Relaxed structures from a DFT study of these cases:
- bis(tert-butylimido)bis(dimethylamido)molybdenum adsorbed on a full inhibitor layer of bis(dimethylamino)dimethylsilane (bound by SiMe2(NMe2)2 + H* → SiC4H12N* + C2H7N; 1.8 per nm²) on amorphous Al2O3 with 7.2 OH per nm²
- the reaction O-H* + Mo(NtBu)2(NMe2)2 → O-Mo(NtBu)2(NMe2)* + HNMe2 (Mo(NtBu)2(NMe2)2 = bis(tert-butylimido)bis(dimethylamido)molybdenum) at a full inhibitor layer of bis(dimethylamino)dimethylsilane (bound by SiMe2(NMe2)2 + H* → SiC4H12N* + C2H7N; 1.8 per nm²) on amorphous Al2O3 with 7.2 OH per nm²
- the reaction O-[C4H12NSi]* + Mo(NtBu)2(NMe2)2 → O-Mo(NtBu)2(NMe2)* + [C4H12NSi]NMe2 (Mo(NtBu)2(NMe2)2 = bis(tert-butylimido)bis(dimethylamido)molybdenum) at a full inhibitor layer of bis(dimethylamino)dimethylsilane (bound by SiMe2(NMe2)2 + H* → SiC4H12N* + C2H7N; 1.8 per nm²) on amorphous Al2O3 with 7.2 OH per nm²
- bis(tert-butylimido)bis(dimethylamido)molybdenum adsorbed on a full inhibitor layer of bis(dimethylamino)dimethylsilane (bound by SiMe2(NMe2)2 + H* → SiC4H12N* + C2H7N; 1.8 per nm²), less one molecule per cell, on amorphous Al2O3 with 7.2 OH per nm²
- the reaction O-H* + Mo(NtBu)2(NMe2)2 → O-Mo(NtBu)2(NMe2)* + HNMe2 (Mo(NtBu)2(NMe2)2 = bis(tert-butylimido)bis(dimethylamido)molybdenum) at a full inhibitor layer of bis(dimethylamino)dimethylsilane (bound by SiMe2(NMe2)2 + H* → SiC4H12N* + C2H7N; 1.8 per nm²), less one molecule per cell, on amorphous Al2O3 with 7.2 OH per nm²
- the reaction O-[C4H12NSi]* + Mo(NtBu)2(NMe2)2 → O-Mo(NtBu)2(NMe2)* + [C4H12NSi]NMe2 (Mo(NtBu)2(NMe2)2 = bis(tert-butylimido)bis(dimethylamido)molybdenum) at a full inhibitor layer of bis(dimethylamino)dimethylsilane (bound by SiMe2(NMe2)2 + H* → SiC4H12N* + C2H7N; 1.8 per nm²), less one molecule per cell, on amorphous Al2O3 with 7.2 OH per nm²

They can include metastable forms and reference structures, such as a clean host or a free molecule. Learned potentials proposed many of the starting structures, and made any amorphous part.

A slab (Al36C16H55MoN5O61Si), relaxed in r2SCAN+rVV10 with the first 52 atoms held:
175
Lattice="10.3634 0 0 -0.0736 10.699 0 0 0 30" pbc="T T F"
H 0.559 4.656 6
H 9.607 0.713 6.199
H 5.632 10.403 6.731
O 0.467 5.129 6.829
O 9.748 10.666 6.761
H 9.216 6.821 7.071
O 5.081 10.394 7.52
H 5.85 3.325 7.611
H 1.074 0.032 7.696
O 8.667 6.339 7.703
O 9.895 2.857 7.856
O 7.309 9.059 7.923
O 7.394 1.112 8.008
O 5.21 2.731 8.013
O 2.407 3.369 8.13
Al 9.449 4.684 8.081
Al 1.776 5.05 8.104
O 2.843 6.349 8.106
Al 8.641 10.293 8.097
O 1.708 0.529 8.281
Al 1.059 2.227 8.485
Al 5.694 1.061 8.626
O 7.882 4.029 8.639
O 9.609 8.793 8.656
Al 8.473 2.212 8.85
Al 5.698 9.097 8.78
Al 8.071 7.672 8.858
O 3.776 9.044 9.201
Al 3.864 3.176 9.336
O 0.419 4.942 9.326
O 9.387 0.712 9.424
Al 3.141 7.388 9.432
O 4.031 1.361 9.509
O 6.329 7.542 9.528
Al 2.936 10.63 9.5
O 5.972 10.427 9.972
Al 6.879 4.149 10.114
O 0.801 2.328 10.245
O 5.134 4.168 10.174
Al 10.305 8.272 10.16
O 1.593 7.613 10.329
O 9.011 7.104 10.36
O 7.605 2.534 10.503
O 2.728 4.054 10.619
Al 0.226 0.58 10.739
O 4.096 6.629 10.674
Al 0.954 4.024 10.781
O 1.936 10.629 10.955
O 7.274 5.504 11.122
Al 5.875 6.843 11.183
O 9.971 9.604 11.252
Al 4.009 4.947 11.604
Al 5.882 10.114 11.639
Al 8.893 5.93 11.7
O 10.055 4.546 11.948
Al 8.013 1.812 12.088
Al 1.996 7.265 12.084
O 9.736 1.316 12.221
O 6.371 8.451 12.198
O 4.384 10.524 12.502
O 6.88 0.549 12.578
O 2.479 5.646 12.57
O 5.235 5.971 12.617
O 0.277 7.418 12.661
Al 2.547 10.397 12.691
O 4.518 3.565 12.751
Al 10.1 9.121 12.893
O 2.724 8.537 13.075
O 7.642 3.122 13.178
O 2.317 1.417 13.341
O 8.616 5.913 13.509
O 0.868 10.23 13.545
Al 0.381 1.206 13.733
Al 3.5 2.59 13.819
Al 6.016 3.34 13.764
Al 9.668 4.349 13.812
Al 7.072 8.521 13.881
O 8.82 8.598 13.935
Al 5.365 0.234 14.027
O 0.324 2.925 14.298
Al 2.273 5.348 14.315
Al 5.13 6.151 14.319
Al 9.966 7.037 14.444
O 5.085 1.909 14.466
O 0.552 5.509 14.54
H 1.244 3.246 14.635
O 2.665 3.744 14.811
O 6.492 7.152 14.799
O 6.631 10.008 14.805
O 6.045 4.717 14.899
O 3.492 6.574 14.868
Al 2.842 8.328 14.948
O 3.911 9.958 14.92
O 9.406 0.945 14.991
Al 7.641 5.633 15.093
O 0.976 8.06 15.199
O 8.647 4.132 15.353
Al 8.028 10.68 15.721
O 8.861 6.75 15.923
H 3.942 10.043 15.887
Al 9.096 2.515 15.951
H 0.736 8.375 16.094
H 8.545 7.608 16.288
O 7.608 1.549 16.484
H 4.289 1.722 16.637
O 3.081 8.506 16.724
O 8.468 9.368 16.773
H 9.362 9.334 17.14
H 6.913 1.731 17.196
H 6.141 5.53 17.209
H 1.015 6.02 17.18
H 1.622 10.648 17.216
O 10.152 2.611 17.315
H 4.625 3.318 17.294
H 0.327 3.4 17.406
H 5.372 10.481 17.464
C 4.445 2.277 17.566
H 2.678 5.571 17.587
H 6.551 7.197 17.723
C 1.818 6.168 17.909
H 0.163 0.223 18.037
C 6.118 6.244 18.038
Si 2.315 7.97 18.032
H 8.412 4.633 18.085
N 0.819 8.924 18.133
C 1.034 10.376 18.094
H 3.517 2.215 18.153
N 5.6 1.725 18.287
H 5.067 6.402 18.284
C 5.463 0.279 18.446
H 8.778 6.317 18.455
C 8.334 5.405 18.853
H 1.478 5.762 18.866
H 1.634 0.049 18.99
H 4.533 0.004 18.96
H 6.235 10.575 19.006
C 6.873 5.649 19.231
H 9.351 8.957 19.203
C 0.003 8.56 19.294
H 10.294 7.476 19.379
H 4.381 8.28 19.39
N 6.238 4.397 19.549
C 3.31 8.257 19.596
H 8.904 5.075 19.721
H 9.178 0.458 20.034
Mo 5.889 2.748 20.013
H 3.05 9.208 20.068
H 3.457 4.458 20.183
H 7.228 7.557 20.189
H 0.429 8.951 20.231
H 9.59 2.887 20.281
H 3.129 7.469 20.333
C 6.785 6.589 20.437
H 2.228 3.252 20.605
H 5.745 6.746 20.728
N 7.141 1.908 20.912
C 3.18 3.703 20.917
N 4.214 2.687 21.019
C 8.972 0.375 21.102
C 9.361 2.831 21.347
H 7.323 6.164 21.287
H 8.205 10.246 21.262
H 9.908 0.152 21.621
C 8.377 1.688 21.614
H 8.928 3.781 21.667
H 2.966 1.172 21.772
H 10.289 2.667 21.901
H 3.015 4.193 21.887
C 3.902 1.689 22.025
H 4.698 0.949 22.088
H 3.768 2.151 23.013
C 8.066 1.588 23.111
H 7.357 0.78 23.298
H 7.629 2.521 23.47
H 8.979 1.388 23.677

A slab (Al36C16H55MoN5O61Si), relaxed in r2SCAN+rVV10 with the first 52 atoms held:
175
Lattice="10.3634 0 0 -0.0736 10.699 0 0 0 30" pbc="T T F"
H 0.559 4.656 6
H 9.607 0.713 6.199
H 5.632 10.403 6.731
O 0.467 5.129 6.829
O 9.748 10.666 6.761
H 9.216 6.821 7.071
O 5.081 10.394 7.52
H 5.85 3.325 7.611
H 1.074 0.032 7.696
O 8.667 6.339 7.703
O 9.895 2.857 7.856
O 7.309 9.059 7.923
O 7.394 1.112 8.008
O 5.21 2.731 8.013
O 2.407 3.369 8.13
Al 9.449 4.684 8.081
Al 1.776 5.05 8.104
O 2.843 6.349 8.106
Al 8.641 10.293 8.097
O 1.708 0.529 8.281
Al 1.059 2.227 8.485
Al 5.694 1.061 8.626
O 7.882 4.029 8.639
O 9.609 8.793 8.656
Al 8.473 2.212 8.85
Al 5.698 9.097 8.78
Al 8.071 7.672 8.858
O 3.776 9.044 9.201
Al 3.864 3.176 9.336
O 0.419 4.942 9.326
O 9.387 0.712 9.424
Al 3.141 7.388 9.432
O 4.031 1.361 9.509
O 6.329 7.542 9.528
Al 2.936 10.63 9.5
O 5.972 10.427 9.972
Al 6.879 4.149 10.114
O 0.801 2.328 10.245
O 5.134 4.168 10.174
Al 10.305 8.272 10.16
O 1.593 7.613 10.329
O 9.011 7.104 10.36
O 7.605 2.534 10.503
O 2.728 4.054 10.619
Al 0.226 0.58 10.739
O 4.096 6.629 10.674
Al 0.954 4.024 10.781
O 1.936 10.629 10.955
O 7.274 5.504 11.122
Al 5.875 6.843 11.183
O 9.971 9.604 11.252
Al 4.009 4.947 11.604
Al 5.878 10.115 11.64
Al 8.893 5.933 11.701
O 10.053 4.548 11.947
Al 8.011 1.812 12.088
Al 1.992 7.263 12.081
O 9.734 1.313 12.221
O 6.369 8.454 12.208
O 4.383 10.537 12.499
O 6.874 0.552 12.581
O 2.477 5.644 12.566
O 5.236 5.971 12.617
O 0.275 7.415 12.659
Al 2.547 10.397 12.688
O 4.518 3.562 12.754
Al 10.099 9.117 12.894
O 2.722 8.537 13.064
O 7.636 3.121 13.176
O 2.316 1.413 13.342
O 8.615 5.917 13.51
O 0.868 10.226 13.543
Al 0.379 1.202 13.733
Al 3.499 2.585 13.82
Al 6.015 3.342 13.767
Al 9.672 4.354 13.808
Al 7.073 8.527 13.895
O 8.822 8.591 13.94
Al 5.374 0.239 14.027
O 0.321 2.924 14.288
Al 2.273 5.348 14.311
Al 5.134 6.155 14.319
O 5.081 1.913 14.485
O 0.552 5.511 14.539
Al 9.963 7.039 14.452
H 1.241 3.243 14.63
O 2.66 3.742 14.805
O 6.491 7.156 14.815
O 6.643 10.019 14.815
O 6.051 4.725 14.898
O 3.493 6.57 14.859
Al 2.847 8.326 14.932
O 3.942 9.931 14.904
O 9.407 0.944 14.991
Al 7.645 5.632 15.09
O 0.978 8.059 15.195
O 8.651 4.133 15.344
Al 8.03 10.692 15.742
Al 9.114 2.52 15.936
O 8.859 6.74 15.938
H 4.003 9.984 15.872
H 0.746 8.39 16.085
H 8.55 7.592 16.319
O 7.622 1.57 16.498
H 4.645 3.336 16.541
O 3.09 8.507 16.699
H 4.306 1.081 16.785
O 8.49 9.379 16.783
H 6.887 1.832 17.138
H 0.959 6.056 17.221
H 9.375 9.356 17.173
H 1.649 10.672 17.205
O 10.207 2.62 17.269
H 0.377 3.413 17.352
H 2.641 5.587 17.517
C 4.842 3.417 17.611
C 4.634 1.033 17.831
H 5.496 4.275 17.779
C 1.808 6.185 17.9
H 5.184 0.105 18.005
H 8.373 4.6 18.032
Si 2.346 7.975 18.02
H 0.206 0.245 18.06
N 5.484 2.191 18.106
H 3.879 3.604 18.11
C 1.085 10.408 18.101
N 0.88 8.957 18.17
H 3.723 1.013 18.446
H 7.416 5.958 18.679
C 8.296 5.328 18.841
H 9.182 5.962 18.794
H 1.529 5.767 18.871
H 1.699 0.095 18.98
H 7.407 9.652 19.19
H 9.465 9.076 19.3
H 4.342 7.598 19.406
C 0.094 8.63 19.359
H -0.028 7.55 19.453
C 3.432 8.194 19.521
H 9.648 3.087 19.623
H 3.734 9.236 19.655
H 6.002 8.995 20.037
Mo 5.888 2.438 20.076
N 7.06 3.74 20.13
C 8.207 4.604 20.191
C 7.031 9.33 20.163
H 0.57 9.006 20.279
C 9.486 3.797 20.436
H 2.936 7.863 20.437
H 9.04 0.586 20.478
H -0.017 4.471 20.488
H 7.628 8.483 20.509
N 6.362 0.85 20.653
H 2.852 4.55 20.745
H 4.555 5.041 20.683
N 4.236 2.984 20.966
H 2.301 2.188 21.181
C 3.849 4.369 21.167
H 7.069 6.175 21.168
C 7.083 10.473 21.181
C 7.992 5.613 21.325
C 8.596 0.238 21.413
H 9.415 3.256 21.381
H 8.826 6.32 21.366
H 3.626 1.036 21.457
C 3.308 2.067 21.605
H 9.129 10.119 21.81
H 8.612 1.063 22.127
H 3.804 4.615 22.237
H 7.926 5.097 22.285
H 5.426 9.691 22.338
C 6.456 10.013 22.503
H 3.239 2.264 22.684
H 7.02 9.173 22.915
H 6.528 0.127 23.231

A slab (Al36C16H55MoN5O61Si), relaxed in r2SCAN+rVV10 with the first 52 atoms held:
175
Lattice="10.3634 0 0 -0.0736 10.699 0 0 0 30" pbc="T T F"
H 0.559 4.656 6
H 9.607 0.713 6.199
H 5.632 10.403 6.731
O 0.467 5.129 6.829
O 9.748 10.666 6.761
H 9.216 6.821 7.071
O 5.081 10.394 7.52
H 5.85 3.325 7.611
H 1.074 0.032 7.696
O 8.667 6.339 7.703
O 9.895 2.857 7.856
O 7.309 9.059 7.923
O 7.394 1.112 8.008
O 5.21 2.731 8.013
O 2.407 3.369 8.13
Al 9.449 4.684 8.081
Al 1.776 5.05 8.104
O 2.843 6.349 8.106
Al 8.641 10.293 8.097
O 1.708 0.529 8.281
Al 1.059 2.227 8.485
Al 5.694 1.061 8.626
O 7.882 4.029 8.639
O 9.609 8.793 8.656
Al 8.473 2.212 8.85
Al 5.698 9.097 8.78
Al 8.071 7.672 8.858
O 3.776 9.044 9.201
Al 3.864 3.176 9.336
O 0.419 4.942 9.326
O 9.387 0.712 9.424
Al 3.141 7.388 9.432
O 4.031 1.361 9.509
O 6.329 7.542 9.528
Al 2.936 10.63 9.5
O 5.972 10.427 9.972
Al 6.879 4.149 10.114
O 0.801 2.328 10.245
O 5.134 4.168 10.174
Al 10.305 8.272 10.16
O 1.593 7.613 10.329
O 9.011 7.104 10.36
O 7.605 2.534 10.503
O 2.728 4.054 10.619
Al 0.226 0.58 10.739
O 4.096 6.629 10.674
Al 0.954 4.024 10.781
O 1.936 10.629 10.955
O 7.274 5.504 11.122
Al 5.875 6.843 11.183
O 9.971 9.604 11.252
Al 4.009 4.947 11.604
Al 5.882 10.113 11.639
Al 8.892 5.932 11.7
O 10.054 4.549 11.947
Al 8.012 1.811 12.087
Al 1.995 7.265 12.084
O 9.736 1.315 12.219
O 6.372 8.452 12.202
O 4.385 10.522 12.504
O 6.88 0.547 12.579
O 2.479 5.645 12.569
O 5.235 5.972 12.618
O 0.277 7.417 12.66
Al 2.548 10.395 12.691
O 4.518 3.565 12.752
Al 10.101 9.12 12.893
O 2.725 8.535 13.076
O 7.64 3.121 13.177
O 2.319 1.414 13.341
O 8.615 5.918 13.51
O 0.87 10.229 13.542
Al 0.384 1.206 13.728
Al 3.501 2.588 13.819
Al 6.017 3.341 13.763
Al 9.668 4.354 13.807
Al 7.074 8.523 13.886
O 8.822 8.597 13.938
Al 5.37 0.232 14.029
O 0.321 2.927 14.285
Al 2.274 5.346 14.314
Al 5.131 6.151 14.32
Al 9.965 7.038 14.446
O 5.087 1.908 14.465
O 0.552 5.51 14.539
H 1.241 3.246 14.629
O 2.661 3.74 14.809
O 6.491 7.154 14.804
O 6.64 10.013 14.812
O 6.046 4.718 14.899
O 3.492 6.57 14.867
Al 2.845 8.323 14.949
O 3.92 9.948 14.924
O 9.412 0.945 14.986
Al 7.642 5.635 15.098
O 0.975 8.064 15.195
O 8.648 4.134 15.347
Al 8.04 10.682 15.728
Al 9.118 2.522 15.935
O 8.865 6.747 15.93
H 3.957 10.03 15.891
H 0.73 8.402 16.078
H 8.555 7.605 16.299
O 7.638 1.555 16.501
H 4.301 1.807 16.607
O 3.077 8.49 16.725
O 8.489 9.373 16.778
H 9.383 9.34 17.149
H 1.688 10.639 17.075
H 6.937 1.744 17.2
H 6.292 5.457 17.245
H 0.955 6.068 17.195
O 10.218 2.644 17.26
H 0.382 3.442 17.323
H 4.648 3.375 17.325
H 5.37 10.525 17.378
C 4.447 2.328 17.556
H 2.592 5.585 17.668
H 6.699 7.126 17.762
H 0.268 0.336 17.919
C 1.738 6.214 17.945
Si 2.293 8 18.041
C 1.115 10.452 17.984
H 3.506 2.262 18.122
C 6.24 6.181 18.064
N 0.838 9.017 18.126
H 8.513 4.563 18.211
N 5.578 1.734 18.281
H 5.18 6.356 18.26
C 5.423 0.285 18.379
H 8.892 6.232 18.636
H 1.758 0.158 18.839
H 4.397 10.697 18.843
H 1.357 5.843 18.901
C 8.407 5.321 18.989
H 6.167 10.551 18.957
H 9.402 9.221 19.232
C 6.932 5.587 19.297
C 0.033 8.775 19.328
H 4.379 8.228 19.376
H 10.268 7.704 19.489
H 9.163 0.871 19.571
N 6.262 4.351 19.601
C 3.311 8.261 19.594
H 9.468 2.576 19.844
H 8.922 4.963 19.884
Mo 5.864 2.702 20.035
H 3.436 4.386 20.12
H 3.104 9.231 20.056
H 7.259 7.506 20.245
H 0.501 9.205 20.227
C 9.433 1.603 20.333
H 3.099 7.493 20.343
C 6.801 6.543 20.487
H 2.201 3.203 20.585
H 0.067 1.358 20.709
H 5.751 6.708 20.733
N 7.099 1.808 20.902
C 3.154 3.662 20.883
N 4.184 2.648 21.032
H 7.302 6.126 21.363
H 8.094 10.13 21.428
C 8.407 1.585 21.467
H 2.925 1.172 21.842
H 2.986 4.195 21.83
H 8.691 3.662 21.996
C 3.863 1.694 22.076
C 8.401 0.213 22.153
H 4.655 0.954 22.174
C 8.715 2.687 22.485
H 9.38 0.002 22.589
H 7.652 0.184 22.946
H 9.707 2.536 22.919
H 3.726 2.198 23.043
H 7.977 2.684 23.289

A slab (Al36C16H55MoN5O61Si), relaxed in r2SCAN+rVV10 with the first 52 atoms held:
175
Lattice="10.3634 0 0 -0.0736 10.699 0 0 0 30" pbc="T T F"
H 0.559 4.656 6
H 9.607 0.713 6.199
H 5.632 10.403 6.731
O 0.467 5.129 6.829
O 9.748 10.666 6.761
H 9.216 6.821 7.071
O 5.081 10.394 7.52
H 5.85 3.325 7.611
H 1.074 0.032 7.696
O 8.667 6.339 7.703
O 9.895 2.857 7.856
O 7.309 9.059 7.923
O 7.394 1.112 8.008
O 5.21 2.731 8.013
O 2.407 3.369 8.13
Al 9.449 4.684 8.081
Al 1.776 5.05 8.104
O 2.843 6.349 8.106
Al 8.641 10.293 8.097
O 1.708 0.529 8.281
Al 1.059 2.227 8.485
Al 5.694 1.061 8.626
O 7.882 4.029 8.639
O 9.609 8.793 8.656
Al 8.473 2.212 8.85
Al 5.698 9.097 8.78
Al 8.071 7.672 8.858
O 3.776 9.044 9.201
Al 3.864 3.176 9.336
O 0.419 4.942 9.326
O 9.387 0.712 9.424
Al 3.141 7.388 9.432
O 4.031 1.361 9.509
O 6.329 7.542 9.528
Al 2.936 10.63 9.5
O 5.972 10.427 9.972
Al 6.879 4.149 10.114
O 0.801 2.328 10.245
O 5.134 4.168 10.174
Al 10.305 8.272 10.16
O 1.593 7.613 10.329
O 9.011 7.104 10.36
O 7.605 2.534 10.503
O 2.728 4.054 10.619
Al 0.226 0.58 10.739
O 4.096 6.629 10.674
Al 0.954 4.024 10.781
O 1.936 10.629 10.955
O 7.274 5.504 11.122
Al 5.875 6.843 11.183
O 9.971 9.604 11.252
Al 4.009 4.947 11.604
Al 5.937 10.108 11.634
Al 8.882 5.944 11.716
O 10.046 4.557 11.954
Al 8.041 1.815 12.075
Al 1.983 7.275 12.089
O 9.761 1.33 12.205
O 6.394 8.416 12.176
O 4.416 10.532 12.428
O 6.937 0.541 12.574
O 2.47 5.652 12.576
O 5.234 5.969 12.62
O 4.527 3.547 12.732
O 0.263 7.468 12.704
Al 2.586 10.392 12.717
Al 10.085 9.164 12.913
O 2.756 8.521 13.055
O 7.681 3.113 13.196
O 2.314 1.464 13.306
O 8.633 5.998 13.527
O 0.9 10.241 13.533
Al 0.431 1.228 13.69
Al 6.03 3.352 13.723
Al 3.502 2.613 13.824
Al 9.598 4.393 13.82
Al 7.039 8.418 13.86
Al 5.294 0.211 13.995
O 8.772 8.789 14.028
O 0.271 2.934 14.32
Al 2.276 5.367 14.323
Al 5.14 6.122 14.323
O 5.099 1.905 14.481
Al 9.975 7.009 14.459
O 0.552 5.491 14.561
H 1.166 3.279 14.651
O 6.499 9.898 14.727
O 2.68 3.764 14.828
O 3.691 10.117 14.774
O 9.431 0.892 14.894
O 6.004 4.675 14.887
O 3.505 6.595 14.88
O 6.49 7.11 14.873
Al 2.861 8.371 14.938
O 1.006 8.061 15.174
O 8.618 4.129 15.369
Al 8.072 10.49 15.419
Al 7.547 5.593 15.494
H 3.496 10.617 15.646
Al 8.96 2.429 15.791
O 8.944 6.795 15.998
H 6.53 1.655 16.062
H 0.852 8.265 16.104
O 7.45 1.386 16.158
H 1.661 1.722 16.35
H 8.677 7.683 16.35
H 1.228 0.011 16.519
O 3.038 8.545 16.726
O 8.526 9.377 16.696
C 1.773 0.837 16.983
H 3.735 2.534 16.977
H 5.406 4.121 17.038
N 3.192 0.514 17.134
H 1.751 6.189 17.07
H 5.204 6.51 17.203
O 9.687 2.499 17.357
N 7.03 5.427 17.425
H 10.217 3.295 17.453
H 6.632 7.505 17.54
H 4.994 1.481 17.647
C 3.921 1.676 17.63
H 6.896 3.316 17.584
H 8.465 9.635 17.617
H 5.894 9.756 17.557
C 6.264 4.194 17.709
H 0.472 7.236 17.715
C 6.144 6.561 17.769
H 1.285 1.074 17.936
C 1.138 6.408 17.95
Si 3.42 9.622 17.854
H 2.045 3.983 18.171
N 0.378 5.243 18.365
C 5.201 9.655 18.397
H 3.612 1.959 18.651
H 5.904 4.211 18.743
Mo 8.812 5.489 18.695
H 5.889 6.538 18.835
H 1.815 6.731 18.751
C 1.288 4.253 18.92
H 5.448 8.734 18.924
H 1.306 9.297 19.121
H 5.374 10.481 19.092
H 0.761 3.353 19.217
H 7.884 1.742 19.307
C 2.356 9.436 19.38
N 8.711 7.063 19.464
H 7.787 9.615 19.619
H 9.569 9.571 19.57
N 8.483 4.227 19.83
H 1.819 4.662 19.793
H 6.383 2.449 19.937
H 2.666 8.577 19.981
H 2.432 10.325 20.014
C 7.383 2.107 20.205
C 8.689 9.372 20.185
H 10.031 2.114 20.54
C 8.655 7.907 20.634
C 8.203 3.239 20.841
H 6.493 7.872 20.804
H 7.283 1.288 20.921
H 0.432 7.765 20.939
H 8.728 10.034 21.054
C 9.534 2.662 21.341
C 7.366 7.65 21.42
C 9.878 7.592 21.503
H 6.517 4.341 21.641
H 10.194 3.456 21.694
H 7.313 6.609 21.734
H 9.855 6.546 21.814
C 7.433 3.87 22.002
H 9.341 1.972 22.166
H 7.329 8.287 22.308
H 9.889 8.226 22.393
H 8.042 4.626 22.502
H 7.165 3.104 22.732

A slab (Al36C16H55MoN5O61Si), relaxed in r2SCAN+rVV10 with the first 52 atoms held:
175
Lattice="10.3634 0 0 -0.0736 10.699 0 0 0 30" pbc="T T F"
H 0.559 4.656 6
H 9.607 0.713 6.199
H 5.632 10.403 6.731
O 0.467 5.129 6.829
O 9.748 10.666 6.761
H 9.216 6.821 7.071
O 5.081 10.394 7.52
H 5.85 3.325 7.611
H 1.074 0.032 7.696
O 8.667 6.339 7.703
O 9.895 2.857 7.856
O 7.309 9.059 7.923
O 7.394 1.112 8.008
O 5.21 2.731 8.013
O 2.407 3.369 8.13
Al 9.449 4.684 8.081
Al 1.776 5.05 8.104
O 2.843 6.349 8.106
Al 8.641 10.293 8.097
O 1.708 0.529 8.281
Al 1.059 2.227 8.485
Al 5.694 1.061 8.626
O 7.882 4.029 8.639
O 9.609 8.793 8.656
Al 8.473 2.212 8.85
Al 5.698 9.097 8.78
Al 8.071 7.672 8.858
O 3.776 9.044 9.201
Al 3.864 3.176 9.336
O 0.419 4.942 9.326
O 9.387 0.712 9.424
Al 3.141 7.388 9.432
O 4.031 1.361 9.509
O 6.329 7.542 9.528
Al 2.936 10.63 9.5
O 5.972 10.427 9.972
Al 6.879 4.149 10.114
O 0.801 2.328 10.245
O 5.134 4.168 10.174
Al 10.305 8.272 10.16
O 1.593 7.613 10.329
O 9.011 7.104 10.36
O 7.605 2.534 10.503
O 2.728 4.054 10.619
Al 0.226 0.58 10.739
O 4.096 6.629 10.674
Al 0.954 4.024 10.781
O 1.936 10.629 10.955
O 7.274 5.504 11.122
Al 5.875 6.843 11.183
O 9.971 9.604 11.252
Al 4.009 4.947 11.604
Al 5.947 10.098 11.641
Al 8.872 5.945 11.7
O 10.05 4.576 11.93
Al 8.039 1.8 12.064
Al 1.982 7.29 12.099
O 9.762 1.315 12.22
O 6.395 8.398 12.187
O 4.421 10.517 12.446
O 6.983 0.499 12.567
O 2.475 5.663 12.578
O 5.238 5.965 12.627
O 4.526 3.544 12.727
O 0.278 7.519 12.745
Al 2.58 10.388 12.719
Al 10.071 9.202 12.92
O 7.638 3.1 13.146
O 2.756 8.527 13.077
O 2.345 1.447 13.32
O 8.679 6.048 13.488
O 0.895 10.257 13.556
Al 0.448 1.258 13.703
Al 6.027 3.355 13.712
Al 3.518 2.609 13.825
Al 9.659 4.415 13.776
Al 7.029 8.415 13.881
Al 5.256 0.181 14.028
O 8.73 8.959 14.036
O 0.364 2.987 14.192
Al 2.318 5.372 14.327
Al 5.164 6.119 14.335
O 5.1 1.891 14.482
Al 10.018 6.99 14.464
H 1.242 3.307 14.568
O 0.595 5.49 14.567
O 6.465 9.887 14.737
O 2.738 3.776 14.842
O 3.673 10.095 14.822
O 6.017 4.666 14.901
O 3.531 6.601 14.889
O 6.509 7.097 14.913
O 9.504 0.996 14.997
Al 2.849 8.357 14.965
O 8.631 4.129 15.234
O 1.004 8.041 15.229
Al 8.121 10.482 15.317
Al 7.572 5.553 15.541
H 3.452 10.598 15.683
H 6.478 1.61 15.894
Al 8.854 2.485 15.852
O 8.942 6.79 15.941
O 7.399 1.374 16.063
H 0.906 8.1 16.188
H 8.704 7.649 16.358
H 1.56 1.654 16.538
H 1.113 10.623 16.635
O 8.542 9.443 16.672
O 2.983 8.491 16.772
H 3.7 2.469 16.971
H 5.271 4.26 17.018
C 1.73 0.74 17.118
H 1.065 4.501 17.111
N 3.161 0.453 17.186
H 5.896 9.462 17.169
H 6.54 3.084 17.4
O 9.304 2.974 17.453
N 7.166 5.104 17.521
H 5.644 6.584 17.511
H 8.286 9.74 17.546
H 4.982 1.415 17.581
C 3.913 1.618 17.624
C 6.129 4.057 17.661
Si 3.507 9.554 17.852
H 2.548 4.095 17.998
H 7.258 7.173 17.951
H 1.284 0.892 18.115
C 1.545 4.52 18.09
C 6.566 6.341 18.058
C 5.35 9.52 18.114
H 1.613 5.553 18.426
H 0.577 2.828 18.635
H 3.668 1.913 18.66
H 5.79 4.009 18.702
Mo 8.897 4.408 18.722
H 5.594 8.626 18.693
H 5.715 10.377 18.684
H 9.914 8.579 18.764
N 0.728 3.747 19.049
H 6.307 6.23 19.117
N 9.39 6.051 19.204
H 8.219 8.539 19.267
H 1.604 9.38 19.47
C 2.693 9.396 19.523
C 9.248 8.438 19.616
H 6.155 1.848 19.669
H 7.733 1.088 19.898
H 3.016 8.487 20.036
N 8.079 3.697 20.073
H 1.263 7.003 20.149
H 2.338 3.036 20.224
C 9.455 7.055 20.245
H 2.987 10.244 20.152
C 1.41 3.608 20.338
C 6.918 1.605 20.41
H 9.434 9.223 20.355
H 1.663 4.592 20.722
H 5.557 3.96 20.942
H 7.393 6.891 20.919
C 0.476 6.997 20.902
C 7.439 2.886 21.074
H 0.76 3.104 21.051
H 6.481 0.933 21.153
C 8.4 6.828 21.333
H 0.561 6.093 21.505
H 0.62 7.859 21.557
H 9.273 1.926 21.715
C 6.28 3.666 21.705
H 8.527 5.837 21.771
C 8.474 2.531 22.147
H 8.499 7.577 22.123
H 6.642 4.567 22.2
H 5.769 3.042 22.442
H 8.908 3.434 22.578
H 8 1.954 22.944
